Relaxed structures from a DFT study of the etch step (*O)2SiF2 + HF(g) → (*O)SiF3 + *OH (HF breaking the Si-O back bond) on α-quartz SiO2(0001) with 9.7 F per nm²

They can include metastable forms, forms that only their symmetry keeps from distorting, and reference structures, such as a clean host or a free molecule. Many lattices were held, and may come from another functional. Learned potentials proposed many of the starting structures, and made any amorphous part.

A slab (15 F, 15 H, 70 O and 35 Si atoms), relaxed in r2SCAN+rVV10 with the first 56 atoms held:
135
Lattice="12.8783 0 0 -6.4392 11.153 0 0 0 25" pbc="T T F"
O 4.898 0.035 6
H 0.004 0.703 6.009
O 0.299 1.628 6
H 8.283 2.296 6.009
O 8.578 3.221 6
H 3.683 3.89 6.009
O 3.978 4.815 6
H -0.916 5.483 6.009
O -0.621 6.408 6
H 7.363 7.076 6.009
O 7.658 8.001 6
H 2.764 8.669 6.009
O 3.058 9.595 6
H -1.836 10.263 6.009
H 6.634 0.006 6.192
H 2.035 1.599 6.192
H 10.314 3.192 6.192
H 5.714 4.786 6.192
H 1.115 6.379 6.192
H -3.484 7.972 6.192
H 4.794 9.565 6.192
O 7.541 0.274 6.441
O 2.942 1.867 6.441
O -1.658 3.46 6.441
O 6.621 5.053 6.441
O 2.022 6.647 6.441
O -2.578 8.24 6.441
O 5.701 9.833 6.441
Si 4.106 0.968 7.098
Si -0.493 2.562 7.098
Si 7.786 4.155 7.098
Si 3.187 5.748 7.098
Si -1.413 7.341 7.098
Si 6.866 8.935 7.098
Si 2.267 10.528 7.098
O 9.677 0.513 7.697
O 5.077 2.107 7.697
O 0.478 3.7 7.697
O 8.757 5.293 7.697
O 4.157 6.887 7.697
O -0.442 8.48 7.697
O -5.042 10.073 7.697
O -0.869 1.538 8.291
O 7.41 3.131 8.291
O 2.81 4.724 8.291
O -1.789 6.317 8.291
O 6.49 7.911 8.291
O 1.891 9.504 8.291
O -2.709 11.097 8.291
Si 10.744 0.739 8.89
Si 6.144 2.333 8.89
Si 1.545 3.926 8.89
Si -3.054 5.519 8.89
Si 5.225 7.113 8.89
Si 0.625 8.706 8.89
Si -3.974 10.299 8.89
O 6.647 0.921 9.485
O 2.038 2.511 9.482
O 10.319 4.107 9.49
O 5.724 5.702 9.491
O 1.12 7.293 9.49
O -3.476 8.888 9.49
O 4.806 10.481 9.487
O 10.044 1.573 10.087
O 5.444 3.166 10.086
O 0.846 4.761 10.088
O 9.127 6.355 10.087
O 4.523 7.948 10.084
O -0.074 9.541 10.086
O -4.674 11.133 10.086
Si 1.709 1.478 10.681
Si 9.99 3.07 10.687
Si 5.393 4.663 10.686
Si 0.794 6.257 10.688
Si -3.808 7.852 10.686
Si 4.477 9.444 10.683
Si -0.129 11.04 10.682
O 4.843 0.161 11.286
O 0.24 1.743 11.291
O 8.522 3.331 11.299
O 3.922 4.93 11.291
O -0.672 6.523 11.307
O 7.602 8.115 11.295
O 3.006 9.715 11.288
O 7.396 0.075 11.867
O 2.798 1.684 11.857
O -1.802 3.263 11.869
O 6.475 4.847 11.873
O 1.881 6.453 11.868
O -2.721 8.044 11.87
O 5.558 9.632 11.869
Si 4.099 0.965 12.479
Si -0.49 2.556 12.484
Si 7.782 4.135 12.493
Si 3.191 5.742 12.484
Si -1.419 7.331 12.492
Si 6.872 8.931 12.489
Si 2.273 10.53 12.476
O 9.683 0.507 13.092
O 5.074 2.092 13.103
O 0.488 3.688 13.09
O 8.755 5.268 13.107
O 4.166 6.875 13.092
O -0.441 8.462 13.115
O -5.035 10.061 13.094
O -0.868 1.544 13.682
O 7.405 3.112 13.682
O 2.812 4.73 13.68
O -1.8 6.321 13.689
O 6.493 7.911 13.682
O 1.9 9.505 13.671
O -2.727 11.092 13.653
Si 10.806 0.651 14.24
Si 6.197 2.225 14.248
Si 1.612 3.829 14.237
Si 5.29 7.017 14.239
Si 0.715 8.592 14.22
Si -3 5.422 14.25
Si -3.93 10.235 14.264
F 6.762 0.802 14.634
F 2.182 2.417 14.631
F 10.454 4.012 14.648
F 5.853 5.602 14.638
F 1.278 7.185 14.632
F 4.924 10.386 14.639
F -3.383 8.817 14.682
F 10.174 1.282 15.523
F 5.595 2.857 15.542
F 0.984 4.459 15.522
F 9.256 6.055 15.537
F 4.659 7.646 15.523
F 0.115 9.216 15.541
F -4.624 10.897 15.495
H -1.183 10.308 16.151
F -1.954 10.793 16.334

A slab (15 F, 15 H, 70 O and 35 Si atoms), relaxed in r2SCAN+rVV10 with the first 56 atoms held:
135
Lattice="12.8783 0 0 -6.4392 11.153 0 0 0 25" pbc="T T F"
O 4.898 0.035 6
H 0.004 0.703 6.009
O 0.299 1.628 6
H 8.283 2.296 6.009
O 8.578 3.221 6
H 3.683 3.89 6.009
O 3.978 4.815 6
H -0.916 5.483 6.009
O -0.621 6.408 6
H 7.363 7.076 6.009
O 7.658 8.001 6
H 2.764 8.669 6.009
O 3.058 9.595 6
H -1.836 10.263 6.009
H 6.634 0.006 6.192
H 2.035 1.599 6.192
H 10.314 3.192 6.192
H 5.714 4.786 6.192
H 1.115 6.379 6.192
H -3.484 7.972 6.192
H 4.794 9.565 6.192
O 7.541 0.274 6.441
O 2.942 1.867 6.441
O -1.658 3.46 6.441
O 6.621 5.053 6.441
O 2.022 6.647 6.441
O -2.578 8.24 6.441
O 5.701 9.833 6.441
Si 4.106 0.968 7.098
Si -0.493 2.562 7.098
Si 7.786 4.155 7.098
Si 3.187 5.748 7.098
Si -1.413 7.341 7.098
Si 6.866 8.935 7.098
Si 2.267 10.528 7.098
O 9.677 0.513 7.697
O 5.077 2.107 7.697
O 0.478 3.7 7.697
O 8.757 5.293 7.697
O 4.157 6.887 7.697
O -0.442 8.48 7.697
O -5.042 10.073 7.697
O -0.869 1.538 8.291
O 7.41 3.131 8.291
O 2.81 4.724 8.291
O -1.789 6.317 8.291
O 6.49 7.911 8.291
O 1.891 9.504 8.291
O -2.709 11.097 8.291
Si 10.744 0.739 8.89
Si 6.144 2.333 8.89
Si 1.545 3.926 8.89
Si -3.054 5.519 8.89
Si 5.225 7.113 8.89
Si 0.625 8.706 8.89
Si -3.974 10.299 8.89
O 6.688 0.924 9.456
O 2.039 2.524 9.521
O 10.312 4.112 9.503
O 5.713 5.698 9.493
O 1.117 7.294 9.49
O -3.444 8.895 9.479
O 4.814 10.491 9.512
O 10.028 1.574 10.076
O 5.44 3.161 10.086
O 0.814 4.762 10.067
O 9.121 6.373 10.08
O 4.532 7.952 10.087
O -0.079 9.543 10.079
O -4.682 11.132 10.083
Si -0.121 11.051 10.646
Si 1.694 1.468 10.701
Si 9.967 3.064 10.686
Si 5.375 4.658 10.687
Si 0.763 6.252 10.674
Si -3.799 7.873 10.679
Si 4.475 9.444 10.699
O 4.841 0.22 11.189
O 0.216 1.728 11.294
O 8.494 3.323 11.287
O 3.902 4.926 11.287
O -0.698 6.542 11.292
O 7.625 8.219 11.273
O 2.994 9.71 11.282
O 7.374 0.063 11.86
O 2.754 1.622 11.913
O -1.835 3.242 11.879
O 6.456 4.848 11.874
O 1.83 6.418 11.871
O -2.741 8.043 11.89
O 5.536 9.61 11.914
Si 4.118 0.949 12.445
Si -0.524 2.531 12.49
Si 7.765 4.132 12.486
Si 3.135 5.703 12.483
Si -1.435 7.328 12.496
Si 6.827 8.854 12.525
Si 2.247 10.509 12.472
O 5.052 2.131 13.048
O 9.649 0.49 13.094
O 0.439 3.668 13.102
O 8.755 5.255 13.09
O 4.05 6.853 13.131
O -0.502 8.491 13.138
O -5.179 9.885 13.419
O 6.457 7.647 13.526
H -2.011 10.227 13.611
O -2.593 10.996 13.591
O 11.977 1.514 13.684
O 7.386 3.12 13.684
O 2.773 4.668 13.661
O -1.804 6.304 13.684
O 1.87 9.478 13.655
Si 10.759 0.645 14.249
Si 6.164 2.225 14.21
Si 1.563 3.804 14.249
Si -3.008 5.406 14.241
Si 5.223 6.921 14.229
Si 0.672 8.604 14.247
F 6.715 0.79 14.564
F 1.207 7.176 14.628
F 2.115 2.399 14.671
F 10.441 4 14.655
F 5.685 5.482 14.665
F 4.87 10.389 14.686
F -3.278 8.858 14.916
Si -4.595 9.728 14.921
F 10.117 1.306 15.513
F 5.551 2.811 15.521
F 0.942 4.473 15.519
F 9.233 6.051 15.515
F 4.701 7.659 15.502
F 0.079 9.252 15.54
F -4.391 11.097 15.634
F 7.273 8.931 15.823

A slab (15 F, 15 H, 70 O and 35 Si atoms), relaxed in r2SCAN+rVV10 with the first 56 atoms held:
135
Lattice="12.8783 0 0 -6.4392 11.153 0 0 0 25" pbc="T T F"
O 4.898 0.035 6
H 0.004 0.703 6.009
O 0.299 1.628 6
H 8.283 2.296 6.009
O 8.578 3.221 6
H 3.683 3.89 6.009
O 3.978 4.815 6
H -0.916 5.483 6.009
O -0.621 6.408 6
H 7.363 7.076 6.009
O 7.658 8.001 6
H 2.764 8.669 6.009
O 3.058 9.595 6
H -1.836 10.263 6.009
H 6.634 0.006 6.192
H 2.035 1.599 6.192
H 10.314 3.192 6.192
H 5.714 4.786 6.192
H 1.115 6.379 6.192
H -3.484 7.972 6.192
H 4.794 9.565 6.192
O 7.541 0.274 6.441
O 2.942 1.867 6.441
O -1.658 3.46 6.441
O 6.621 5.053 6.441
O 2.022 6.647 6.441
O -2.578 8.24 6.441
O 5.701 9.833 6.441
Si 4.106 0.968 7.098
Si -0.493 2.562 7.098
Si 7.786 4.155 7.098
Si 3.187 5.748 7.098
Si -1.413 7.341 7.098
Si 6.866 8.935 7.098
Si 2.267 10.528 7.098
O 9.677 0.513 7.697
O 5.077 2.107 7.697
O 0.478 3.7 7.697
O 8.757 5.293 7.697
O 4.157 6.887 7.697
O -0.442 8.48 7.697
O -5.042 10.073 7.697
O -0.869 1.538 8.291
O 7.41 3.131 8.291
O 2.81 4.724 8.291
O -1.789 6.317 8.291
O 6.49 7.911 8.291
O 1.891 9.504 8.291
O -2.709 11.097 8.291
Si 10.744 0.739 8.89
Si 6.144 2.333 8.89
Si 1.545 3.926 8.89
Si -3.054 5.519 8.89
Si 5.225 7.113 8.89
Si 0.625 8.706 8.89
Si -3.974 10.299 8.89
O 6.638 0.919 9.489
O 2.054 2.515 9.482
O 10.32 4.107 9.489
O 5.728 5.702 9.488
O 1.122 7.294 9.49
O -3.478 8.888 9.491
O 4.801 10.48 9.49
O 10.048 1.574 10.089
O 5.448 3.169 10.086
O 0.846 4.759 10.087
O 9.122 6.354 10.085
O 4.523 7.946 10.085
O -0.08 9.539 10.084
O -4.674 11.138 10.084
Si 1.717 1.483 10.68
Si 9.993 3.071 10.687
Si 5.395 4.665 10.684
Si 0.793 6.256 10.687
Si -3.81 7.85 10.686
Si 4.468 9.443 10.685
Si -0.137 11.035 10.683
O 4.834 0.147 11.294
O 0.249 1.77 11.278
O 8.523 3.332 11.297
O 3.926 4.933 11.289
O -0.676 6.521 11.296
O 7.6 8.117 11.296
O 2.997 9.708 11.291
O 7.386 0.07 11.868
O 2.796 1.672 11.87
O -1.801 3.272 11.87
O 6.481 4.855 11.869
O 1.879 6.446 11.869
O -2.725 8.037 11.869
O 5.551 9.634 11.871
Si 4.103 0.961 12.487
Si -0.489 2.559 12.482
Si 7.788 4.144 12.487
Si 3.187 5.733 12.486
Si -1.413 7.335 12.485
Si 6.863 8.93 12.487
Si 2.257 10.516 12.481
O 9.663 0.499 13.095
O 5.085 2.089 13.093
O 0.467 3.682 13.131
O 8.769 5.271 13.1
O 4.16 6.866 13.1
O -0.441 8.47 13.095
O -5.042 10.064 13.096
O 12.004 1.504 13.635
O 7.41 3.131 13.685
O 2.812 4.705 13.667
O -1.786 6.32 13.684
O 6.486 7.913 13.681
O 1.888 9.502 13.679
O -2.715 11.102 13.684
Si 10.805 0.634 14.22
Si 6.206 2.233 14.24
Si -2.986 5.424 14.242
Si 5.286 7.015 14.242
Si 0.685 8.608 14.239
Si -3.919 10.206 14.244
Si 1.602 3.839 14.266
F 6.778 0.82 14.636
F 5.861 5.603 14.639
F 1.253 7.193 14.63
F -3.349 8.789 14.63
F 4.904 10.373 14.648
F 2.17 2.431 14.677
F 10.466 4.012 14.654
F 10.181 1.296 15.505
F 5.584 2.859 15.53
F 1.015 4.543 15.53
F 9.268 6.045 15.534
F 4.663 7.643 15.53
F 0.065 9.236 15.529
F -4.541 10.826 15.535
F -0.261 2.155 16.428
H -1.156 2.342 16.566

A slab (15 F, 15 H, 70 O and 35 Si atoms), relaxed in r2SCAN+rVV10 with the first 56 atoms held:
135
Lattice="12.8783 0 0 -6.4392 11.153 0 0 0 25" pbc="T T F"
O 4.898 0.035 6
H 0.004 0.703 6.009
O 0.299 1.628 6
H 8.283 2.296 6.009
O 8.578 3.221 6
H 3.683 3.89 6.009
O 3.978 4.815 6
H -0.916 5.483 6.009
O -0.621 6.408 6
H 7.363 7.076 6.009
O 7.658 8.001 6
H 2.764 8.669 6.009
O 3.058 9.595 6
H -1.836 10.263 6.009
H 6.634 0.006 6.192
H 2.035 1.599 6.192
H 10.314 3.192 6.192
H 5.714 4.786 6.192
H 1.115 6.379 6.192
H -3.484 7.972 6.192
H 4.794 9.565 6.192
O 7.541 0.274 6.441
O 2.942 1.867 6.441
O -1.658 3.46 6.441
O 6.621 5.053 6.441
O 2.022 6.647 6.441
O -2.578 8.24 6.441
O 5.701 9.833 6.441
Si 4.106 0.968 7.098
Si -0.493 2.562 7.098
Si 7.786 4.155 7.098
Si 3.187 5.748 7.098
Si -1.413 7.341 7.098
Si 6.866 8.935 7.098
Si 2.267 10.528 7.098
O 9.677 0.513 7.697
O 5.077 2.107 7.697
O 0.478 3.7 7.697
O 8.757 5.293 7.697
O 4.157 6.887 7.697
O -0.442 8.48 7.697
O -5.042 10.073 7.697
O -0.869 1.538 8.291
O 7.41 3.131 8.291
O 2.81 4.724 8.291
O -1.789 6.317 8.291
O 6.49 7.911 8.291
O 1.891 9.504 8.291
O -2.709 11.097 8.291
Si 10.744 0.739 8.89
Si 6.144 2.333 8.89
Si 1.545 3.926 8.89
Si -3.054 5.519 8.89
Si 5.225 7.113 8.89
Si 0.625 8.706 8.89
Si -3.974 10.299 8.89
O 6.648 0.921 9.485
O 2.038 2.511 9.482
O 10.319 4.106 9.489
O 5.724 5.701 9.489
O 1.118 7.293 9.491
O -3.477 8.888 9.491
O 4.807 10.481 9.488
O 10.044 1.572 10.087
O 5.444 3.167 10.085
O 0.847 4.761 10.088
O 9.129 6.355 10.088
O 4.525 7.948 10.085
O -0.075 9.542 10.086
O -4.674 11.134 10.086
Si 1.71 1.479 10.682
Si 9.99 3.069 10.686
Si 5.393 4.663 10.685
Si 0.793 6.257 10.689
Si -3.807 7.851 10.688
Si 4.481 9.444 10.685
Si -0.129 11.04 10.681
O 4.844 0.162 11.287
O 0.242 1.743 11.294
O 8.521 3.328 11.296
O 3.923 4.931 11.291
O -0.672 6.522 11.309
O 7.603 8.111 11.299
O 3.01 9.714 11.29
O 7.396 0.074 11.867
O 2.8 1.687 11.857
O -1.801 3.264 11.866
O 6.477 4.849 11.87
O 1.881 6.454 11.869
O -2.719 8.044 11.871
O 5.564 9.634 11.868
Si 4.102 0.97 12.479
Si -0.49 2.558 12.485
Si 7.784 4.138 12.488
Si 3.192 5.743 12.484
Si -1.418 7.332 12.494
Si 6.875 8.931 12.492
Si 2.275 10.531 12.475
O 9.683 0.51 13.091
O 5.078 2.098 13.098
O 0.487 3.691 13.09
O 8.763 5.27 13.094
O 4.166 6.878 13.089
O -0.44 8.464 13.115
O -5.026 10.056 13.097
O -0.869 1.546 13.683
O 7.407 3.121 13.683
O 2.813 4.731 13.68
O -1.799 6.325 13.694
O 6.491 7.915 13.686
O 1.901 9.509 13.672
O -2.722 11.101 13.656
Si 10.807 0.65 14.239
Si 6.197 2.235 14.247
Si 1.61 3.835 14.238
Si -2.998 5.416 14.243
Si 5.287 7.021 14.239
Si 0.715 8.597 14.221
Si -3.921 10.235 14.265
F 6.764 0.814 14.638
F 2.175 2.423 14.638
F 10.461 4.004 14.631
F 5.85 5.605 14.637
F 1.277 7.19 14.635
F 4.926 10.384 14.629
F -3.36 8.824 14.686
F 10.176 1.274 15.525
F 5.589 2.871 15.536
F 0.98 4.472 15.519
F 9.246 6.03 15.532
F 4.65 7.649 15.522
F 0.115 9.225 15.541
F -4.615 10.893 15.498
H -1.148 10.37 16.173
F -1.915 10.866 16.341

A slab (15 F, 15 H, 70 O and 35 Si atoms), relaxed in r2SCAN+rVV10 with the first 56 atoms held:
135
Lattice="12.8783 0 0 -6.4392 11.153 0 0 0 25" pbc="T T F"
O 4.898 0.035 6
H 0.004 0.703 6.009
O 0.299 1.628 6
H 8.283 2.296 6.009
O 8.578 3.221 6
H 3.683 3.89 6.009
O 3.978 4.815 6
H -0.916 5.483 6.009
O -0.621 6.408 6
H 7.363 7.076 6.009
O 7.658 8.001 6
H 2.764 8.669 6.009
O 3.058 9.595 6
H -1.836 10.263 6.009
H 6.634 0.006 6.192
H 2.035 1.599 6.192
H 10.314 3.192 6.192
H 5.714 4.786 6.192
H 1.115 6.379 6.192
H -3.484 7.972 6.192
H 4.794 9.565 6.192
O 7.541 0.274 6.441
O 2.942 1.867 6.441
O -1.658 3.46 6.441
O 6.621 5.053 6.441
O 2.022 6.647 6.441
O -2.578 8.24 6.441
O 5.701 9.833 6.441
Si 4.106 0.968 7.098
Si -0.493 2.562 7.098
Si 7.786 4.155 7.098
Si 3.187 5.748 7.098
Si -1.413 7.341 7.098
Si 6.866 8.935 7.098
Si 2.267 10.528 7.098
O 9.677 0.513 7.697
O 5.077 2.107 7.697
O 0.478 3.7 7.697
O 8.757 5.293 7.697
O 4.157 6.887 7.697
O -0.442 8.48 7.697
O -5.042 10.073 7.697
O -0.869 1.538 8.291
O 7.41 3.131 8.291
O 2.81 4.724 8.291
O -1.789 6.317 8.291
O 6.49 7.911 8.291
O 1.891 9.504 8.291
O -2.709 11.097 8.291
Si 10.744 0.739 8.89
Si 6.144 2.333 8.89
Si 1.545 3.926 8.89
Si -3.054 5.519 8.89
Si 5.225 7.113 8.89
Si 0.625 8.706 8.89
Si -3.974 10.299 8.89
O 6.635 0.919 9.492
O 2.051 2.524 9.512
O 10.324 4.11 9.493
O 5.729 5.704 9.49
O 1.126 7.296 9.49
O -3.463 8.893 9.49
O 4.794 10.475 9.482
O 10.051 1.576 10.089
O 5.45 3.172 10.084
O 0.846 4.764 10.085
O 9.123 6.367 10.082
O 4.489 7.936 10.067
O -0.078 9.54 10.085
O -4.678 11.142 10.075
Si 1.721 1.472 10.7
Si 9.997 3.072 10.689
Si 5.402 4.667 10.685
Si 0.803 6.259 10.687
Si -3.801 7.864 10.692
Si 4.429 9.431 10.663
Si -0.141 11.035 10.685
O 2.95 9.715 11.242
O 4.828 0.14 11.297
O 0.25 1.751 11.302
O 8.53 3.335 11.301
O 3.936 4.929 11.303
O -0.663 6.518 11.305
O 7.615 8.169 11.299
O 7.374 0.084 11.877
O 2.793 1.645 11.902
O -1.796 3.27 11.874
O 6.494 4.872 11.861
O 1.894 6.452 11.867
O -2.712 8.038 11.874
O 5.474 9.591 11.873
Si 4.136 0.982 12.493
Si -0.482 2.568 12.487
Si 7.806 4.174 12.48
Si 3.206 5.752 12.488
Si -1.397 7.346 12.485
Si 6.848 8.982 12.468
Si 2.26 10.528 12.457
O 9.695 0.502 13.048
O 5.122 2.159 13.014
O -5.095 10.195 12.976
O 0.494 3.695 13.105
O 8.793 5.308 13.067
O 4.186 6.884 13.09
O -0.408 8.478 13.079
O 3.881 0.013 13.75
O -0.864 1.549 13.685
O 7.431 3.183 13.699
O 2.824 4.742 13.689
O -1.767 6.347 13.699
O 6.505 7.974 13.687
O 1.919 9.518 13.669
H -5.401 10.67 13.759
Si 10.788 0.665 14.217
Si 6.204 2.291 14.204
Si 1.619 3.851 14.247
Si -2.986 5.46 14.235
Si 5.311 7.059 14.231
Si 0.717 8.618 14.222
F 6.751 0.872 14.618
F 5.898 5.654 14.634
F 1.28 7.208 14.635
F 4.938 10.419 14.643
F 2.186 2.438 14.659
F 10.447 4.048 14.657
F -2.836 8.938 15.022
Si -2.967 10.497 15.129
F 10.131 1.3 15.485
F 5.527 2.91 15.471
F 0.991 4.48 15.533
F 9.24 6.109 15.5
F 4.665 7.677 15.515
F 0.087 9.263 15.502
F -4.456 10.828 15.524
F -2.064 11.022 16.29

A slab (15 F, 15 H, 70 O and 35 Si atoms), relaxed in r2SCAN+rVV10 with the first 56 atoms held:
135
Lattice="12.8783 0 0 -6.4392 11.153 0 0 0 25" pbc="T T F"
O 4.898 0.035 6
H 0.004 0.703 6.009
O 0.299 1.628 6
H 8.283 2.296 6.009
O 8.578 3.221 6
H 3.683 3.89 6.009
O 3.978 4.815 6
H -0.916 5.483 6.009
O -0.621 6.408 6
H 7.363 7.076 6.009
O 7.658 8.001 6
H 2.764 8.669 6.009
O 3.058 9.595 6
H -1.836 10.263 6.009
H 6.634 0.006 6.192
H 2.035 1.599 6.192
H 10.314 3.192 6.192
H 5.714 4.786 6.192
H 1.115 6.379 6.192
H -3.484 7.972 6.192
H 4.794 9.565 6.192
O 7.541 0.274 6.441
O 2.942 1.867 6.441
O -1.658 3.46 6.441
O 6.621 5.053 6.441
O 2.022 6.647 6.441
O -2.578 8.24 6.441
O 5.701 9.833 6.441
Si 4.106 0.968 7.098
Si -0.493 2.562 7.098
Si 7.786 4.155 7.098
Si 3.187 5.748 7.098
Si -1.413 7.341 7.098
Si 6.866 8.935 7.098
Si 2.267 10.528 7.098
O 9.677 0.513 7.697
O 5.077 2.107 7.697
O 0.478 3.7 7.697
O 8.757 5.293 7.697
O 4.157 6.887 7.697
O -0.442 8.48 7.697
O -5.042 10.073 7.697
O -0.869 1.538 8.291
O 7.41 3.131 8.291
O 2.81 4.724 8.291
O -1.789 6.317 8.291
O 6.49 7.911 8.291
O 1.891 9.504 8.291
O -2.709 11.097 8.291
Si 10.744 0.739 8.89
Si 6.144 2.333 8.89
Si 1.545 3.926 8.89
Si -3.054 5.519 8.89
Si 5.225 7.113 8.89
Si 0.625 8.706 8.89
Si -3.974 10.299 8.89
O 6.629 0.919 9.495
O 2.048 2.526 9.515
O 10.335 4.11 9.484
O 5.726 5.701 9.485
O 1.126 7.297 9.49
O -3.477 8.889 9.495
O 4.797 10.474 9.477
O 10.057 1.578 10.091
O 5.445 3.168 10.087
O 0.84 4.769 10.082
O 9.13 6.354 10.089
O 4.494 7.936 10.07
O -0.083 9.541 10.085
O -4.666 11.146 10.079
Si 1.722 1.476 10.706
Si 10.013 3.077 10.686
Si 5.395 4.667 10.681
Si 0.796 6.263 10.687
Si -3.823 7.851 10.687
Si 4.435 9.433 10.662
Si -0.136 11.034 10.691
O 2.954 9.716 11.234
O 4.843 0.144 11.328
O 0.254 1.747 11.314
O 8.54 3.349 11.285
O 3.929 4.933 11.298
O -0.671 6.546 11.3
O 7.579 8.108 11.278
O 7.383 0.082 11.877
O 2.813 1.658 11.893
O -1.782 3.278 11.871
O 6.486 4.86 11.858
O 1.885 6.454 11.868
O -2.745 8.052 11.885
O 5.479 9.6 11.872
Si 6.846 8.968 12.45
Si 4.125 0.97 12.518
Si -0.481 2.56 12.502
Si 7.805 4.169 12.468
Si 3.203 5.759 12.486
Si -1.415 7.359 12.484
Si 2.267 10.521 12.456
O -5.153 10.221 12.933
H -4.196 10.14 13.021
O 9.695 0.493 13.053
O 0.507 3.681 13.117
O 8.776 5.31 13.068
O 4.187 6.891 13.08
O -0.444 8.499 13.094
O 5.094 2.091 13.153
O 1.917 9.49 13.648
O -0.891 1.567 13.703
O 7.441 3.156 13.667
O 2.827 4.753 13.69
O -1.785 6.352 13.689
O 6.513 7.962 13.672
O -2.704 11.062 13.689
Si 10.786 0.652 14.229
Si -3.014 5.486 14.241
Si 5.317 7.054 14.221
Si 0.707 8.616 14.219
Si 6.263 2.253 14.256
Si 1.639 3.84 14.251
F 6.854 0.839 14.62
F 2.244 2.437 14.644
F 5.895 5.64 14.614
F 1.241 7.191 14.619
F 4.908 10.398 14.649
F 10.403 4.086 14.712
Si -2.922 10.643 15.229
F -2.746 9.086 15.289
F 10.114 1.285 15.492
F 1.017 4.449 15.55
F 9.206 6.19 15.474
F 4.675 7.663 15.511
F 0.114 9.273 15.51
F 5.673 2.882 15.558
F -4.356 10.982 15.737
F 4.559 0.207 16.143

A slab (15 F, 15 H, 70 O and 35 Si atoms), relaxed in r2SCAN+rVV10 with the first 56 atoms held:
135
Lattice="12.8783 0 0 -6.4392 11.153 0 0 0 25" pbc="T T F"
O 4.898 0.035 6
H 0.004 0.703 6.009
O 0.299 1.628 6
H 8.283 2.296 6.009
O 8.578 3.222 6
H 3.683 3.89 6.009
O 3.978 4.815 6
H -0.916 5.483 6.009
O -0.621 6.408 6
H 7.363 7.076 6.009
O 7.658 8.001 6
H 2.764 8.669 6.009
O 3.058 9.595 6
H -1.836 10.263 6.009
H 6.634 0.006 6.192
H 2.035 1.599 6.192
H 10.314 3.192 6.192
H 5.714 4.786 6.192
H 1.115 6.379 6.192
H -3.484 7.972 6.192
H 4.794 9.565 6.192
O 7.541 0.274 6.441
O 2.942 1.867 6.441
O -1.658 3.46 6.441
O 6.621 5.054 6.441
O 2.022 6.647 6.441
O -2.578 8.24 6.441
O 5.701 9.833 6.441
Si 4.106 0.968 7.098
Si -0.493 2.562 7.098
Si 7.786 4.155 7.098
Si 3.186 5.748 7.098
Si -1.413 7.342 7.098
Si 6.866 8.935 7.098
Si 2.267 10.528 7.098
O 9.677 0.514 7.697
O 5.077 2.107 7.697
O 0.478 3.7 7.697
O 8.757 5.293 7.697
O 4.157 6.887 7.697
O -0.442 8.48 7.697
O -5.042 10.073 7.697
O -0.869 1.538 8.291
O 7.41 3.131 8.291
O 2.81 4.724 8.291
O -1.789 6.317 8.291
O 6.49 7.911 8.291
O 1.891 9.504 8.291
O -2.709 11.097 8.291
Si 10.744 0.739 8.89
Si 6.144 2.333 8.89
Si 1.545 3.926 8.89
Si -3.054 5.519 8.89
Si 5.224 7.113 8.89
Si 0.625 8.706 8.89
Si -3.974 10.299 8.89
O 6.635 0.92 9.492
O 2.05 2.524 9.513
O 10.325 4.11 9.494
O 5.729 5.704 9.489
O 1.125 7.296 9.491
O -3.464 8.893 9.49
O 4.795 10.474 9.482
O 10.052 1.575 10.091
O 5.449 3.172 10.085
O 0.846 4.765 10.085
O 9.123 6.367 10.083
O 4.489 7.936 10.069
O -0.078 9.54 10.086
O -4.678 11.142 10.076
Si 1.722 1.472 10.702
Si 9.999 3.072 10.69
Si 5.401 4.667 10.685
Si 0.803 6.259 10.688
Si -3.801 7.864 10.693
Si 4.429 9.431 10.663
Si -0.141 11.035 10.685
O 2.95 9.716 11.241
O 4.83 0.142 11.298
O 0.25 1.749 11.305
O 8.531 3.334 11.302
O 3.936 4.929 11.302
O -0.663 6.519 11.307
O 7.615 8.17 11.3
O 7.375 0.083 11.878
O 2.796 1.646 11.902
O -1.795 3.27 11.875
O 6.494 4.871 11.859
O 1.894 6.452 11.866
O -2.712 8.039 11.874
O 5.474 9.591 11.872
Si 4.137 0.981 12.494
Si -0.482 2.567 12.489
Si 7.806 4.174 12.48
Si 3.206 5.752 12.488
Si -1.398 7.346 12.487
Si 6.847 8.982 12.47
Si 2.26 10.527 12.458
O 5.122 2.157 13.022
O -5.098 10.195 12.981
O 9.695 0.501 13.05
O 0.495 3.692 13.109
O 8.792 5.309 13.066
O 4.186 6.884 13.09
O -0.41 8.479 13.083
O 3.879 0.008 13.747
O -0.867 1.55 13.688
O 7.432 3.183 13.699
O 2.824 4.741 13.688
O -1.769 6.347 13.7
O 6.503 7.973 13.687
O 1.92 9.513 13.667
H -5.398 10.662 13.771
Si 10.786 0.664 14.219
Si 6.208 2.287 14.208
Si 1.624 3.845 14.247
Si -2.992 5.467 14.237
Si 5.312 7.056 14.231
Si 0.718 8.615 14.222
F 6.76 0.868 14.616
F 5.898 5.65 14.631
F 1.28 7.202 14.629
F 4.938 10.418 14.644
F 2.195 2.431 14.651
F 10.435 4.056 14.671
F -2.824 8.954 15.058
Si -2.96 10.514 15.14
F 10.13 1.295 15.489
F 5.536 2.901 15.48
F 1.001 4.468 15.539
F 9.23 6.128 15.494
F 4.666 7.671 15.517
F 0.097 9.257 15.507
F -4.451 10.844 15.533
F -2.055 11.064 16.288
